Relaxed structures: amorphous La47Si38Hf15 oxynitride with 9% N

A learned potential made each cell by melting and quenching, and DFT then relaxed it at 0 K.

A cell of the glass, with its volume free (Hf5La17N5O56Si14), relaxed in r2SCAN+rVV10:
97
Lattice="11.2715 0 0 0 11.2715 0 0 0 11.2715" pbc="T T T"
O 6.347 2.286 0.071
La 10.484 3.774 0.111
La 8.19 0.632 0.18
Si 1.994 6.171 0.211
Hf 1.654 9.901 0.201
O 3.522 2.699 0.275
O 1.864 7.806 0.414
Si 1.958 2.229 0.46
O 6.372 10.664 0.515
O 2.051 0.635 0.706
O 0.543 5.687 0.828
O 3.492 9.792 0.834
O 10.26 1.1 1.185
O 9.118 5.567 1.24
O 3.202 5.662 1.187
La 4.541 0.516 1.307
La 10.403 7.731 1.342
La 5.128 4.259 1.384
O 1.189 3.043 1.621
La 4.212 7.874 1.843
O 0.471 10.087 1.882
O 9.17 10.103 2.013
Si 10.476 11.111 2.174
O 7.361 3.826 2.519
Si 8.661 4.827 2.619
O 4.933 2.339 2.787
O 5.611 6.247 2.88
O 5.68 9.406 3.144
O 9.926 3.964 3.159
La 0.955 4.678 3.284
O 0 7.528 3.432
O 2.557 7.07 3.604
O 10.604 0.308 3.737
O 8.218 6.029 3.654
O 3.642 10.896 3.773
O 7.775 1.263 3.855
La 7.863 10.185 4.036
Hf 6.336 2.654 4.052
Si 6.646 6.051 4.144
Si 4.804 9.954 4.402
Si 1.227 7.46 4.481
La 1.48 11.131 4.638
O 2.792 3.945 4.828
N 6.068 4.62 4.887
La 9.617 2.138 5.142
O 0.372 3.242 5.149
O 6.519 7.245 5.226
O 4.105 8.738 5.269
La 3.895 5.98 5.391
O 5.905 10.644 5.368
O 1.075 6.173 5.46
O 1.581 8.792 5.46
O 9.361 9.151 5.553
O 5.787 2.162 5.944
Si 1.838 3.14 5.87
O 2.083 1.548 6.057
O 8.244 3.455 6.461
Si 2.99 8.708 6.498
O 0.016 10.942 6.554
Si 9.858 10.165 6.72
Hf 6.257 3.954 6.848
N 8.671 0.124 6.856
La 8.085 7.48 6.979
O 9.859 5.922 7.243
O 3.161 10.194 7.205
La 6.065 0.418 7.438
O 1.749 3.741 7.407
O 4.499 4.808 7.406
N 3.052 7.326 7.374
La 0.839 6.044 7.894
O 9.917 2.302 8.001
O 7.251 5.358 8.008
O 9.919 9.112 8.074
Hf 9.084 4.336 8.16
Si 9.072 0.901 8.345
La 0.851 1.228 8.313
N 6.46 8.354 8.422
O 3.387 1.141 8.552
O 5.916 2.747 8.628
Si 3.375 10.799 8.752
La 4.974 6.665 8.946
O 7.653 0.946 9.141
La 3.495 3.462 9.174
N 10.162 0.129 9.417
O 10.686 4.697 9.385
O 4.8 10.42 9.386
O 2.004 10.431 9.528
Si 9.919 9.741 9.639
O 8.196 3.597 9.978
O 2.339 5.691 9.959
Si 6.593 3.257 10.056
Hf 6.385 9.25 10.217
O 1.239 2.577 10.297
O 5.581 4.551 10.351
O 8.473 9.463 10.378
O 11.035 9.036 10.603
O 5.471 7.742 11.059

A cell of the glass, with its volume free (Hf6La17N5O58Si14), relaxed in r2SCAN+rVV10:
100
Lattice="11.2367 0 0 0 11.2367 0 0 0 11.2367" pbc="T T T"
La 0.867 2.998 0.127
O 10.368 5.189 0.157
O 10.221 10.638 0.401
Si 0.578 11.004 0.38
La 11.172 7.321 0.479
O 3.02 3.536 0.618
O 7.809 4.261 0.689
O 1.387 9.61 0.795
O 6.323 1.689 1.112
O 5.004 10.296 1.109
O 6.515 7.736 1.261
O 7.875 10.505 1.373
O 0.934 0.906 1.539
Si 9.416 10.093 1.737
La 8.672 1.888 1.848
O 5.23 4.35 1.923
La 3.198 5.509 1.949
O 9.915 8.591 2.072
La 3.054 10.898 2.111
O 10.965 3.354 2.357
O 0.964 6.503 2.42
La 7.019 5.669 2.532
O 9.869 11.104 2.936
La 6.209 9.621 3.063
O 3.282 8.749 3.175
O 7.571 3.309 3.296
O 4.928 6.73 3.406
La 5.558 2.199 3.459
O 9.312 5.488 3.544
Hf 0.016 5.055 3.561
O 7.155 0.47 3.723
O 2.086 4.104 3.727
La 0.789 8.68 3.768
O 4.462 0.189 3.857
La 0.395 1.607 3.975
O 1.727 10.889 4.063
Si 3.928 7.679 4.216
O 9.384 1.806 4.499
O 8.097 9.148 4.457
Hf 8.781 3.754 4.848
O 2.695 6.919 4.881
Hf 8.68 11.118 4.901
O 4.431 3.686 5.014
O 7.25 5.472 4.987
O 11.227 6.715 4.987
Si 2.809 3.769 5.164
O 10.798 3.889 5.166
O 4.803 8.532 5.339
O 10.632 10.351 5.404
La 8.767 7.198 5.546
O 2.24 2.257 5.691
La 3.329 11.066 5.925
O 1.318 8.717 6.207
O 7.844 3.326 6.516
N 2.299 4.72 6.47
Hf 1.44 6.578 6.496
La 5.955 4.637 6.703
Si 0.219 9.836 6.704
O 8.233 0.309 6.755
Si 5.224 8.469 6.961
O 6.778 8.776 7.036
O 5.043 0.877 7.101
O 10.212 8.893 7.442
O 7.81 6.157 7.473
O 4.992 6.934 7.617
O 4.114 9.424 7.642
N 1.18 10.886 7.59
Hf 1.8 3.133 7.68
O 10.952 6.428 7.661
O 0.153 2.166 8.298
La 8.685 2.14 8.38
O 2.309 6.914 8.433
Si 4.889 1.682 8.468
O 3.375 2.353 8.455
Si 10.571 7.695 8.543
La 8.138 9.996 8.504
O 5.933 2.958 8.633
O 10.019 0.118 8.823
Si 0.324 0.549 8.76
Si 8.016 6.227 9.048
O 1.581 4.406 9.261
Si 4.974 6.737 9.285
O 9.169 7.405 9.398
O 8.607 4.744 9.468
O 4.086 5.343 9.512
La 2.595 9.323 9.477
Si 2.435 5.749 9.581
O 0.352 8.34 9.593
O 7.557 0.676 9.73
O 4.874 0.894 9.935
N 6.591 6.599 9.906
N 1.178 0.44 10.215
N 4.48 7.951 10.344
O 6.797 9.366 10.373
O 9.619 2.726 10.842
Si 9.111 4.275 10.978
Si 6.097 8.014 10.965
La 5.273 3.412 11.052
O 2.051 6.267 11.061
Hf 6.318 0.017 11.151
